Relaxed crystal structures

Ag3PO4 (P-3m1), relaxed in r2SCAN:
{"group": "P-3m1", "cell": {"a": 6.841, "c": 5.452}, "sites": [["Ag", "6i", 0.1446, 0.8554, 0.2296], ["P", "2d", "1/3", "2/3", 0.7788], ["O", "2d", "1/3", "2/3", 0.0618], ["O", "6i", 0.2112, 0.7888, 0.6787]]}

Ag3SbO4 (P-3m1), relaxed in r2SCAN:
{"group": "P-3m1", "cell": {"a": 7.321, "c": 5.476}, "sites": [["Ag", "6i", 0.1399, 0.8601, 0.2271], ["Sb", "2d", "1/3", "2/3", 0.7883], ["O", "2d", "1/3", "2/3", 0.1327], ["O", "6i", 0.1932, 0.8068, 0.673]]}

Cu3AsO4 (P-3m1), relaxed in r2SCAN:
{"group": "P-3m1", "cell": {"a": 6.491, "c": 5.393}, "sites": [["Cu", "6i", 0.131, 0.869, 0.2416], ["As", "2d", "1/3", "2/3", 0.8165], ["O", "2d", "1/3", "2/3", 0.1296], ["O", "6i", 0.1933, 0.8067, 0.6958]]}

Ag3AsO4 (P-3m1), relaxed in r2SCAN:
{"group": "P-3m1", "cell": {"a": 7.027, "c": 5.5}, "sites": [["Ag", "6i", 0.1429, 0.8571, 0.2247], ["As", "2d", "1/3", "2/3", 0.7789], ["O", "2d", "1/3", "2/3", 0.0871], ["O", "6i", 0.2029, 0.7971, 0.6704]]}

Ag3BiO4 (P63/mmc), relaxed in r2SCAN:
{"group": "P6_3/mmc", "cell": {"a": 8.15, "c": 4.452}, "sites": [["Ag", "6h", 0.8553, 0.7106, 0.25], ["Bi", "2c", "1/3", "2/3", 0.25], ["O", "2d", "1/3", "2/3", 0.75], ["O", "6h", 0.1852, 0.3704, 0.25]]}
